Relaxed structures: amorphous Hf56Si26La18 oxide

A learned potential made each cell by melting and quenching, and DFT then relaxed it at 0 K.

A cell of the glass, with its volume free (Hf19La6O65Si9), relaxed in r2SCAN+rVV10:
99
Lattice="10.9893 0 0 0 10.9893 0 0 0 10.9893" pbc="T T T"
O 0.566 9.888 0.056
O 4.386 5.14 0.318
O 1.123 1.342 0.426
Si 8.502 0.719 0.45
O 7.561 4.4 0.639
O 7.086 1.188 1.01
Hf 9.154 5.873 0.961
O 10.916 6.784 1.226
O 2.505 7.92 1.184
O 7.192 9.125 1.336
Hf 5.873 5.166 1.601
Hf 2.788 5.827 1.612
La 4.999 0.633 1.741
O 2.622 10.568 1.726
Hf 0.351 0.154 1.786
O 9.411 0.602 1.793
O 1.546 4.246 1.84
O 9.893 4.362 2.133
O 7.502 6.464 2.093
Si 2.207 9.09 2.22
O 4.938 6.845 2.42
O 5.977 3.333 2.539
O 0.571 9.165 2.49
La 8.3 2.78 2.771
O 3.927 4.585 2.864
Hf 6.41 8.112 2.895
O 5.218 9.758 3.311
O 1.831 6.269 3.431
Si 4.711 3.398 3.61
Hf 0.502 4.61 3.554
O 0.452 0.744 3.683
O 2.562 8.768 3.753
O 4.37 1.841 3.901
O 10.285 6.219 4.113
Hf 0.515 7.838 4.129
O 10.366 2.994 4.438
O 7.986 4.381 4.42
O 7.469 7.845 4.554
Hf 3.976 9.544 4.911
Si 0.057 1.563 5.006
O 7.204 1.894 4.998
O 10.122 8.977 4.98
O 4.986 3.988 5.08
Hf 8.489 6.124 5.119
O 1.621 4.345 5.364
La 3.378 5.894 5.481
O 4.795 7.948 5.508
O 1.455 7.575 5.813
O 4.885 0.022 5.952
O 9.784 1.208 5.996
O 1.328 1.698 5.956
Hf 5.415 2.099 5.989
Hf 8.596 2.972 6.062
O 6.797 6.123 6.412
O 9.341 4.87 6.517
Si 9.741 8.983 6.548
O 2.955 9.841 6.762
O 6.709 3.482 6.95
O 9.248 7.414 6.893
La 6.721 8.433 6.933
O 8.48 9.883 7.031
O 3.72 2.763 7.079
Hf 1.739 3.181 7.221
O 0.023 9.535 7.408
Si 6.531 4.991 7.534
Si 4.194 10.821 7.549
Hf 1.736 8.373 7.669
O 2.855 6.673 7.759
O 5.392 1.065 7.919
O 8.821 2.629 8.076
O 0.533 4.628 8.102
O 5.055 5.16 8.1
Hf 9.963 5.764 8.259
O 4.918 9.485 8.253
La 10.024 0.637 8.376
O 0.792 2.02 8.649
O 3.156 0.516 8.668
O 7.719 5.231 8.657
O 0.216 7.309 8.883
Hf 4.331 2.345 9.181
O 2.869 3.805 9.219
Hf 3.623 5.785 9.381
O 2.267 9.006 9.515
O 6.735 8.824 9.735
O 6.095 3 9.751
Hf 7.964 3.48 9.776
Si 5.076 8.934 9.812
O 4.623 7.426 9.956
O 9.724 4.893 10.166
La 0.827 3.555 10.532
O 8.63 10.366 10.514
Hf 2.472 10.871 10.493
O 9.149 1.93 10.558
O 1.976 6.007 10.654
Hf 0.786 7.831 10.743
O 8.895 7.661 10.757
O 4.463 10 10.849
Si 7.896 8.908 10.881
O 3.765 1.542 10.951

A cell of the glass, with its volume free (Hf19La6O65Si9), relaxed in r2SCAN+rVV10:
99
Lattice="10.9311 0 0 0 10.9311 0 0 0 10.9311" pbc="T T T"
O 9.277 6.792 0.14
O 5.208 2.233 0.278
O 3.09 4.165 0.3
Hf 7.201 6.926 0.62
Si 4.328 7.394 0.554
Hf 1.52 10.83 0.626
O 9.201 4.072 0.795
O 5.077 5.935 0.819
O 5.653 8.333 0.848
O 3.493 0.345 1.394
O 0.614 1.312 1.436
Hf 10.597 5.617 1.404
O 1.574 6.145 1.44
O 9.171 10.724 1.439
Si 4.495 1.623 1.56
O 3.321 8.033 1.654
O 0.776 9.166 1.693
O 7.446 2.504 1.914
O 0.508 3.957 2.047
O 8.096 8.071 1.965
Si 8.171 3.954 2.05
O 7.286 5.321 2.117
Hf 2.44 4.384 2.186
Hf 9.766 9.063 2.397
O 3.973 2.902 2.469
O 5.572 0.94 2.734
La 4.698 9.468 2.918
O 10.603 7.06 2.955
Hf 1.794 7.464 2.972
Si 6.969 1.72 3.256
O 3.227 5.872 3.313
La 10.875 2.051 3.363
O 8.957 3.865 3.509
O 8.041 0.717 3.905
O 1.918 0.762 3.892
La 5.423 5.312 3.853
O 5.877 7.553 4.014
O 1.93 3.494 4.061
O 2.545 8.977 4.062
O 6.565 2.9 4.306
O 10.308 9.546 4.284
La 3.698 2.005 4.74
O 1.464 6.609 5.12
O 7.999 8.883 5.052
O 5.49 9.736 5.218
Hf 1.597 10.341 5.245
Si 6.452 8.417 5.268
O 10.824 0.65 5.513
Hf 8.286 3.686 5.525
La 9.916 7.452 5.552
Hf 8.836 10.82 5.637
O 10.667 3.634 5.692
O 3.838 4.239 5.808
Hf 1.655 4.454 5.787
O 6.525 4.891 5.874
O 3.348 10.922 5.953
O 8.862 5.53 6.05
O 8.837 1.903 6.296
O 5.347 1.898 6.533
Si 1.984 7.187 6.625
O 6.361 7.6 6.679
O 1.064 8.566 6.759
O 3.505 7.591 6.887
Hf 10.84 2.061 7.029
O 7.235 10.669 6.962
Hf 5.145 10.884 7.005
O 1.785 2.915 7.058
Hf 5.285 3.796 7.187
O 1.591 5.814 7.439
O 9.633 10.058 7.442
O 8.737 7.641 7.54
Hf 7.541 5.959 7.631
O 1.231 0.362 7.706
O 7.481 3.71 7.831
O 5.514 5.616 8.213
Hf 7.656 9.156 8.322
Hf 4.876 7.516 8.352
O 5.556 9.4 8.395
O 3.949 0.591 8.469
Hf 0.254 9.539 8.59
O 10.38 2.938 8.747
O 4.166 3.574 8.842
Si 2.447 0.429 8.879
O 9.133 5.416 8.867
O 10.843 7.699 9.15
La 1.738 3.784 9.386
O 6.924 7.359 9.414
Hf 8.564 3.432 9.641
O 2.092 9.896 9.597
Si 10.111 6.398 9.698
O 1.999 1.462 10.04
O 3.765 7.35 9.985
O 8.222 9.877 10.037
O 10.645 10.662 10.239
O 8.568 1.554 10.31
O 0.267 5.383 10.348
O 6.98 4.501 10.413
Hf 5.02 4.107 10.54
Si 9.102 0.098 10.774

A cell of the glass, with its volume free (Hf19La6O65Si9), relaxed in r2SCAN+rVV10:
99
Lattice="11.0547 0 0 0 11.0547 0 0 0 11.0547" pbc="T T T"
Hf 3.167 8.087 0.079
O 4.033 1.335 0.293
Hf 10.476 10.964 0.331
O 0.825 1.136 0.523
O 9.185 8.826 0.527
Hf 6.49 2.696 0.682
O 8.24 3.561 0.916
O 9.103 0.856 1.484
Hf 4.436 10.741 1.484
Hf 9.55 4.844 1.559
O 0.034 6.78 1.896
O 0.229 9.726 1.891
O 2.919 4.517 1.953
O 8.5 6.511 2.039
O 3.185 8.773 2
O 6.004 0.904 2.071
La 1.997 2.312 2.065
O 5.798 3.57 2.313
O 0.236 4.035 2.435
Hf 9.819 8.223 2.417
O 5.695 9.333 2.422
O 2.828 0.169 2.585
Hf 1.461 5.723 2.747
Si 9.153 0.77 3.091
O 5.854 6.415 3.116
Hf 4.458 4.827 3.271
O 3.199 6.578 3.332
O 8.866 10.156 3.305
Hf 1.72 9.704 3.39
O 3.989 2.705 3.74
O 9.071 4.481 3.665
Hf 4.629 8 3.682
Hf 6.818 10.39 3.658
O 10.307 1.641 3.762
O 7.788 1.275 3.899
Hf 7.689 5.918 3.939
Hf 5.965 2.317 3.951
O 0.259 8.283 4.15
O 8.977 7.518 4.271
Hf 10.717 3.501 4.518
O 6.42 4.276 4.496
O 5.402 0.458 4.611
O 1.521 2.706 4.559
O 0.884 5.314 4.596
O 3.346 9.262 4.692
O 1.035 10.841 4.832
O 6.067 9.147 4.998
O 3.882 4.687 5.265
Si 10.162 8.013 5.33
O 4.843 6.955 5.483
Hf 3.132 2.836 5.671
O 7.458 6.003 6.025
O 9.613 9.337 6.008
O 5.297 2.642 6.095
Hf 4.634 10.306 6.051
O 3.056 0.756 6.24
Si 1.477 0.236 6.295
Hf 5.736 4.928 6.323
O 10.498 6.876 6.441
O 10.505 4.072 6.463
Hf 1.064 5.552 6.61
O 2.439 6.955 6.814
Si 4.01 7.225 6.841
O 0.445 1.25 7.029
O 2.185 3.853 7.178
O 1.49 10.002 7.33
O 4.426 8.706 7.391
O 5.752 11.044 7.54
O 8.153 1.553 7.693
La 9.631 10.682 7.696
O 6.668 4.025 7.832
O 4.772 6.123 7.813
Hf 6.08 1.959 7.86
La 8.766 5.476 7.912
O 0.599 5.438 8.654
O 4.359 2.247 8.833
La 0.473 2.893 8.753
Si 1.654 10.152 8.955
O 9.217 3.544 9.081
Si 8.52 2.107 9.218
O 8.404 9.347 9.182
O 2.429 0.516 9.251
La 5.959 8.605 9.27
O 2.409 8.888 9.531
O 0.162 10.195 9.574
La 3.87 4.893 9.726
O 7.85 6.991 9.75
O 10.431 7.43 9.738
O 9.667 1.133 9.789
Si 3.305 1.711 9.945
O 7.041 1.888 9.87
Si 0.376 6.174 10.104
Si 8.974 8.12 10.112
O 2.347 3.006 10.225
O 4.626 7.024 10.494
O 5.456 3.994 10.791
O 1.826 6.509 10.797
O 10.621 5.05 10.924
O 4.588 9.662 10.864

A cell of the glass, with its volume free (Hf19La6O65Si9), relaxed in r2SCAN+rVV10:
99
Lattice="10.8686 0 0 0 10.8686 0 0 0 10.8686" pbc="T T T"
O 2.881 5.213 0.256
O 0.716 10.771 0.308
O 6.508 10.701 0.393
Si 2.06 9.923 0.546
La 4.977 8.936 0.648
O 3.387 10.842 0.689
O 8.841 3.403 0.932
O 0.092 7.224 0.936
O 8.364 6.067 1.04
O 5.793 6.397 1.006
La 2.822 2.229 1.159
O 0.411 2.38 1.419
O 4.889 3.803 1.464
O 7.268 8.588 1.543
Si 7.222 6.974 1.728
O 9.003 0.904 1.897
O 6.542 1.911 1.908
Hf 3.933 5.805 2.002
O 1.641 9.128 1.971
Si 0.265 8.249 2.109
Hf 0.094 0.5 2.175
La 0.437 5.032 2.273
Hf 7.239 10.699 2.325
O 10.005 9.413 2.465
Hf 8.445 2.693 2.727
Si 5.608 2.975 2.701
O 4.543 7.757 2.68
O 2.45 3.948 2.801
O 5.359 10.298 2.798
O 2.289 6.567 2.86
O 1.998 0.71 2.969
O 7.21 6.682 3.315
O 6.83 3.897 3.384
O 0.113 7.417 3.523
O 4.515 2.436 3.748
O 4.544 5.176 3.755
O 9.926 3.532 3.851
O 7.619 1.258 4.039
O 10.652 0.673 4.25
Hf 5.154 8.907 4.199
O 7.559 9.613 4.24
Hf 9.589 8.995 4.523
Hf 6.332 5.553 4.645
Hf 1.927 7.577 4.614
O 3.197 9.205 4.647
Hf 3.231 3.771 4.684
Hf 1.822 0.111 4.894
O 0.724 9.25 5.04
O 1.843 2.301 5.184
O 9.204 7.228 5.216
O 1.835 5.265 5.264
Hf 10.598 2.38 5.384
O 5.489 7.268 5.395
Hf 7.472 0.351 5.766
O 4.976 4.581 6.028
O 5.518 10.406 6.003
O 9.194 10.086 6.188
O 8.876 1.974 6.279
O 7.571 5.435 6.306
O 2.951 0.327 6.62
Si 8.645 6.627 6.576
O 1.888 7.302 6.655
O 0.493 0.893 6.847
O 6.42 2.42 6.894
O 3.742 2.772 7.047
O 0.396 3.527 7.009
Hf 1.012 5.476 7.136
Si 4.307 10.47 7.14
Si 5.205 3.455 7.22
O 7.736 7.852 7.235
O 9.951 6.16 7.433
O 3.955 8.932 7.554
Hf 1.905 2.211 7.687
La 5.422 6.686 7.668
O 7.775 0.329 7.923
Hf 9.996 10.605 8.002
Hf 8.184 2.559 8.115
O 0.73 9.525 8.348
O 2.364 4.536 8.394
Hf 2.233 8.331 8.442
O 4.667 0.411 8.509
O 5.563 4.366 8.531
Si 7.664 8.263 8.85
O 9.708 1.481 9.064
O 1.234 6.563 9.096
O 6.283 9.052 9.116
O 8.949 4.042 9.216
O 3.685 6.735 9.155
O 9.052 8.995 9.191
Hf 6.414 0.331 9.39
O 7.41 6.747 9.42
O 1.486 2.241 9.61
O 6.901 2.237 9.65
Si 2.558 5.632 9.61
La 9.802 6.409 10
O 2.578 8.777 10.405
Hf 10.415 2.882 10.465
La 6.849 4.403 10.69
O 0.275 4.663 10.779

A cell of the glass, with its volume free (Hf19La6O65Si9), relaxed in r2SCAN+rVV10:
99
Lattice="10.9255 0 0 0 10.9255 0 0 0 10.9255" pbc="T T T"
O 9.717 5.626 0.067
O 10.339 9.324 0.133
O 2.219 10.191 0.155
O 4.915 10.485 0.179
Hf 5.98 4.7 0.259
O 5.612 8.057 0.411
O 10.857 0.856 0.624
O 2.024 3.179 0.574
Hf 3.612 8.825 0.572
O 7.376 3.307 0.716
La 3.66 1.329 0.761
Si 8.957 9.782 0.908
O 4.306 5.703 1.14
O 1.679 5.419 1.433
O 8.544 8.283 1.373
Hf 8.86 4.575 1.636
O 7.124 5.719 1.637
La 0.194 7.379 1.63
O 10.467 3.188 1.702
Hf 6.824 7.654 1.988
O 2.555 7.763 2.048
O 9.097 10.75 2.205
O 3.638 9.914 2.421
O 1.761 1.579 2.54
Hf 1.453 3.728 2.618
O 6.402 9.737 2.709
Hf 10.603 1.114 2.753
O 9.684 6.012 2.786
Hf 3.365 6.202 2.97
O 4.259 1.362 3.091
O 3.388 4.024 3.249
O 4.995 7.758 3.276
Si 4.924 9.428 3.278
O 8.496 3.979 3.61
O 1.473 5.656 3.842
O 10.51 8.288 3.77
O 6.378 2.569 3.919
O 7.521 7.438 3.888
O 0.627 10.677 3.873
Hf 2.653 0.214 3.953
O 9.182 1.472 4.247
O 0.416 2.942 4.188
O 6.012 5.063 4.3
La 7.194 0.317 4.407
Hf 4.397 2.77 4.432
Si 7.111 3.915 4.432
Hf 9.297 6.92 4.668
O 4.719 10.207 4.656
O 3.937 6.366 5.031
Hf 9.696 3.153 5.249
Hf 6.034 6.94 5.247
O 2.919 1.628 5.371
O 10.304 5.155 5.391
Si 0.928 5.726 5.382
Hf 0.45 9.219 5.401
O 2.382 9.732 5.48
O 7.719 3.693 5.949
O 0.701 7.235 5.867
O 6.555 8.968 6.04
O 5.647 1.356 6.119
O 7.827 6.314 6.081
O 9.241 8.589 6.069
O 1.852 4.773 6.296
O 4.484 3.612 6.437
O 0.104 10.683 6.767
O 8.343 10.835 6.782
Si 7.951 9.153 6.924
O 10.024 2.142 6.964
Hf 3.682 5.598 6.968
La 4.305 10.374 6.971
O 5.62 6.118 7.11
Si 5.246 2.397 7.321
Si 9.781 0.559 7.351
La 1.995 2.681 7.452
O 3.002 7.359 7.493
Hf 7.319 5.066 7.672
O 3.995 1.663 8.087
O 6.459 3.071 8.173
O 9.239 5.297 8.268
O 7.597 8.692 8.424
O 6.148 0.144 8.707
O 3.194 4.664 8.693
O 1.503 9.131 8.706
Si 2.746 8.105 8.867
O 9.723 0.432 8.972
O 4.158 8.959 9.132
O 1.321 1.445 9.337
O 6.67 5.415 9.537
O 0.682 4.473 9.57
Si 9.991 4.823 9.591
La 7.632 1.631 9.81
Hf 6.223 9.461 9.814
O 9.457 3.26 9.895
Hf 0.608 10.483 9.912
O 2.649 7.212 10.251
Hf 0.298 2.579 10.668
Hf 2.861 4.912 10.687
O 4.456 3.467 10.799
O 7.787 10.361 10.852

A cell of the glass, with its volume free (Hf19La6O63Si8), relaxed in r2SCAN+rVV10:
96
Lattice="10.8683 0 0 0 10.8683 0 0 0 10.8683" pbc="T T T"
O 9.387 2.847 0.128
O 3.318 3.475 0.093
Hf 0.852 10.293 0.542
Hf 7.645 3.902 0.596
O 7.087 5.994 0.653
O 7.995 8.535 0.826
O 0.325 1.224 0.921
O 2.437 9.131 1.126
O 4.245 0.814 1.236
O 5.74 3.515 1.256
Hf 0.28 5.719 1.452
Hf 6.087 7.554 1.566
O 4.378 6.639 1.705
O 9.28 4.676 1.776
O 4.923 9.194 1.836
O 8.022 0.073 1.92
O 0.98 3.898 1.89
O 10.346 9.447 1.949
Hf 10.283 2.69 2.025
Si 8.701 9.466 1.964
La 3.444 4.538 2.133
O 1.951 6.482 2.32
O 8.009 2.556 2.469
Hf 3.12 8.067 2.667
Si 4.318 0.993 2.835
Si 7.521 1.135 3.069
O 10.339 6.641 3.053
O 6.702 6.55 3.238
O 3.77 2.436 3.287
O 5.893 0.907 3.363
O 8.456 8.831 3.427
O 0.692 1.332 3.716
O 3.554 10.721 3.72
O 1.563 8.888 3.771
Hf 10.397 8.408 3.974
O 10.085 3.538 4.052
La 8.714 5.351 4.069
O 4.605 7.861 4.213
O 4.703 5.103 4.259
Si 5.504 6.5 4.351
O 8.106 0.826 4.534
Hf 1.693 10.723 4.747
Hf 0.537 2.657 5.228
O 10.673 10.042 5.234
La 5.423 9.926 5.411
La 4.317 2.944 5.505
O 1.777 4.296 5.504
O 9.573 7.246 5.453
O 6.406 6.596 5.719
O 2.404 6.952 5.704
O 2.259 1.551 5.825
O 7.47 9.335 6.032
Hf 9 0.102 6.179
Si 2.445 5.479 6.336
O 2.911 9.825 6.341
O 10.188 1.767 6.454
O 5.186 1.034 6.688
O 6.178 3.631 6.843
O 3.913 4.917 6.827
Hf 8.284 7.706 6.873
O 8.089 5.466 6.984
O 4.71 7.658 7.329
Hf 2.737 8.149 7.301
Hf 5.867 5.529 7.37
O 9.499 9.348 7.491
O 7.893 0.603 7.739
O 1.939 5.848 7.88
O 0.655 0.06 8.007
O 8.42 3.018 8.014
La 2.991 0.9 8.124
Hf 6.565 1.999 8.074
Si 8.733 4.569 8.172
O 10.353 4.651 8.318
O 0.922 8.249 8.314
Si 10.788 9.575 8.448
O 6.766 7.249 8.491
O 9.351 7.152 8.539
O 1.744 2.94 8.555
O 4.471 2.893 8.776
Si 5.041 7.554 9.035
La 10.41 2.076 9.065
Hf 0.288 6.346 9.084
Hf 2.97 4.34 9.219
O 4.705 5.899 9.16
O 3.6 8.491 9.243
O 8.019 5.021 9.575
O 5.012 0.406 9.663
O 6.821 2.518 10.043
O 10.402 9.725 10.016
Hf 8.157 7.063 10.202
O 2.381 10.818 10.172
O 1.524 5.481 10.431
O 5.66 8.229 10.426
Hf 4.934 2.267 10.745
O 10.091 6.687 10.836
Hf 4.127 9.856 10.861
